Relaxed structures: amorphous Y45Zr34Ta21 oxide

A learned potential made each cell by melting and quenching, and DFT then relaxed it at 0 K.

A cell of the glass, with its volume free (O67Ta7Y17Zr12), relaxed in r2SCAN+rVV10:
103
Lattice="11.0431 0 0 0 11.0431 0 0 0 11.0431" pbc="T T T"
O 10.881 5.786 0.043
O 1.253 2.699 0.198
O 9.438 1.019 0.303
O 4.488 4.654 0.34
Ta 5.496 0.243 0.407
O 8.042 7.007 0.404
O 4.079 1.492 0.784
O 9.449 3.481 0.976
O 6.581 1.714 1.099
Y 5.771 6.718 1.194
Y 1.738 7.876 1.371
O 9.218 9.215 1.64
Zr 5.27 3.207 1.734
O 5.561 9.94 1.652
Y 2.025 1.233 1.86
O 2.004 5.523 1.878
Ta 9.887 1.877 2.013
O 0.004 0.336 2.211
Y 10.947 4.861 2.236
Ta 8.821 7.432 2.154
O 2.633 9.869 2.152
O 3.981 7.475 2.325
O 8.758 5.471 2.4
O 10.915 7.204 2.521
O 0.518 2.778 2.65
O 5.866 4.948 2.618
O 8.476 0.776 2.817
O 7.031 7.666 2.776
O 3.651 3.154 2.861
Zr 4.241 9.383 3.186
O 6.358 2.615 3.61
O 9.279 3.036 3.63
Y 3.335 5.323 3.593
Y 9.856 10.092 3.627
Zr 7.675 4.261 3.766
O 5.072 0.289 3.942
Ta 6.955 0.677 3.976
O 2.091 1.157 4.087
O 9.169 7.802 4.144
O 7.491 9.918 4.152
O 10.98 5.062 4.48
O 0.486 9.111 4.64
O 2.148 6.898 4.714
O 7.089 5.933 4.795
Zr 0.082 7.071 4.779
O 5.262 8.239 4.789
Y 3.867 2.098 4.911
Y 0.409 2.825 4.883
Zr 7.263 8.022 4.953
O 3.129 9.495 5.021
O 10.681 0.614 5.063
O 2.43 3.813 5.255
Zr 1.566 10.744 5.434
O 7.601 1.084 5.667
O 4.391 5.815 5.694
O 7.657 3.803 5.894
Zr 3.594 7.747 5.932
O 8.747 9.232 6.414
Zr 6.201 5.29 6.532
O 2.87 1.032 6.592
O 4.968 3.278 6.668
O 10.294 6.728 6.698
Y 9.665 0.397 6.977
O 10.674 2.626 7.029
O 7.262 7.077 6.97
Zr 6.715 2.177 7.218
Y 2.898 4.589 7.24
O 0.718 10.311 7.216
Y 9.358 4.353 7.432
O 5.766 0.262 7.521
O 2.485 6.805 7.547
O 4.719 8.491 7.654
Ta 8.934 7.877 7.752
O 8.329 1.704 8.183
O 7.02 4.294 8.183
O 4.718 5.77 8.415
Y 3.797 1.263 8.538
O 1.077 4.547 8.698
O 10.455 8.591 8.73
Zr 6.024 9.763 8.733
O 9.203 6.175 8.907
Y 0.529 6.633 9.031
O 2.501 8.944 8.967
O 7.859 8.881 9.026
O 10.354 0.187 9.133
O 3.472 3.424 9.123
Ta 3.774 7.46 9.096
Ta 0.982 10.089 9.154
O 5.836 2.202 9.289
Y 0.249 2.347 9.366
O 1.886 0.672 9.459
O 9.467 3.638 9.48
Zr 5.41 4.168 9.558
O 4.559 10.61 9.885
Y 7.936 2.184 10.34
O 5.171 7.87 10.28
O 7.074 10.896 10.329
O 2.46 6.766 10.375
Y 9.241 9.936 10.64
Zr 8.945 5.188 10.765
O 6.997 4.277 10.938
Y 2.283 4.51 10.89
O 0.568 9.274 10.88

A cell of the glass, with its volume free (O68Ta8Y16Zr12), relaxed in r2SCAN+rVV10:
104
Lattice="11.1159 0 0 0 11.1159 0 0 0 11.1159" pbc="T T T"
Y 2.969 3.094 0.012
Y 6.358 8.702 0.442
O 1.047 3.887 0.511
O 8.325 10.712 0.517
Zr 0.913 5.883 0.629
Ta 8.474 5.928 0.798
Ta 4.183 6.091 0.762
O 10.948 9.914 0.915
O 1.642 7.97 1.001
O 5.005 4.429 1.058
O 11.054 1.265 1.223
O 9.642 7.442 1.264
O 7.01 6.885 1.447
Y 10.248 3.288 1.548
O 6.337 1.861 1.613
O 8.141 4.344 1.711
O 5.908 10.421 1.777
Ta 4.558 0.632 1.877
O 2.841 1.829 1.876
O 4.653 7.651 1.869
O 2.638 5.869 1.991
Zr 1.342 11.098 2.116
O 3.304 10.32 2.269
Zr 7.801 0.339 2.374
O 10.885 5.405 2.368
Zr 10.002 8.917 2.622
O 8.741 2.16 3.027
O 7.933 9.102 2.978
Y 2.739 8.026 3.068
O 0.845 9.378 3.223
Y 6.746 3.454 3.32
O 9.633 10.883 3.37
O 0.49 3.188 3.497
Y 6.452 7.311 3.529
O 4.742 1.385 3.624
O 1.457 0.77 4.021
Y 2.837 2.731 3.965
Ta 0.467 5.047 4.142
O 7.324 5.443 4.123
O 7.006 0.191 4.219
O 1.059 6.904 4.177
O 4.782 3.982 4.295
Y 10.405 1.556 4.484
O 4.471 7.03 4.544
O 9.836 8.524 4.726
O 2.198 4.649 4.92
Zr 8.182 9.839 5.15
O 10.18 4.875 5.297
O 6.628 8.571 5.314
O 2.58 8.938 5.262
Zr 5.555 0.949 5.536
O 7.467 2.7 5.648
Zr 0.604 8.307 5.569
Zr 4.164 5.259 5.735
Y 2.407 0.016 5.922
O 3.662 1.896 5.938
O 4.525 10.431 5.855
Y 8.045 4.876 6.046
O 9.322 0.539 6.127
Zr 4.578 8.395 6.115
O 0.944 1.937 6.376
O 0.595 10.134 6.597
O 7.043 11.053 6.685
O 5.933 5.364 6.77
O 3.42 6.918 6.963
O 0.37 7.256 7.22
O 8.948 9.185 7.294
O 5.799 1.805 7.447
Ta 7.846 1.762 7.386
O 3.26 4.35 7.407
O 9.644 2.765 7.503
Zr 10.219 10.748 7.72
O 5.677 8.267 7.778
Ta 0.56 2.626 8.036
Zr 3.978 2.586 7.992
O 8.545 5.896 7.959
O 3.373 0.369 8.228
O 0.336 4.466 8.444
Y 1.989 6.105 8.355
Y 7.01 9.782 8.499
O 7.448 3.054 8.742
Y 6.357 6.407 8.717
Y 9.748 7.581 8.666
O 8.495 0.457 8.802
O 11.051 1.101 9.04
O 2.168 2.515 9.1
Y 9.266 4.183 9.233
O 2.577 8.957 9.462
O 10.594 9.641 9.509
O 4.769 3.278 9.696
O 7.739 8.081 9.762
Ta 3.557 10.62 9.839
O 0.509 7.17 9.97
O 5.306 9.93 9.982
O 7.493 5.206 10.395
O 2.776 5.592 10.547
O 5.124 6.971 10.473
Ta 1.005 8.981 10.66
Zr 9.896 0.508 10.815
O 9.092 2.413 10.872
Y 6.606 3.15 10.878
O 4.213 0.955 11.039
O 10.075 5.262 10.957
O 1.961 10.74 11.04
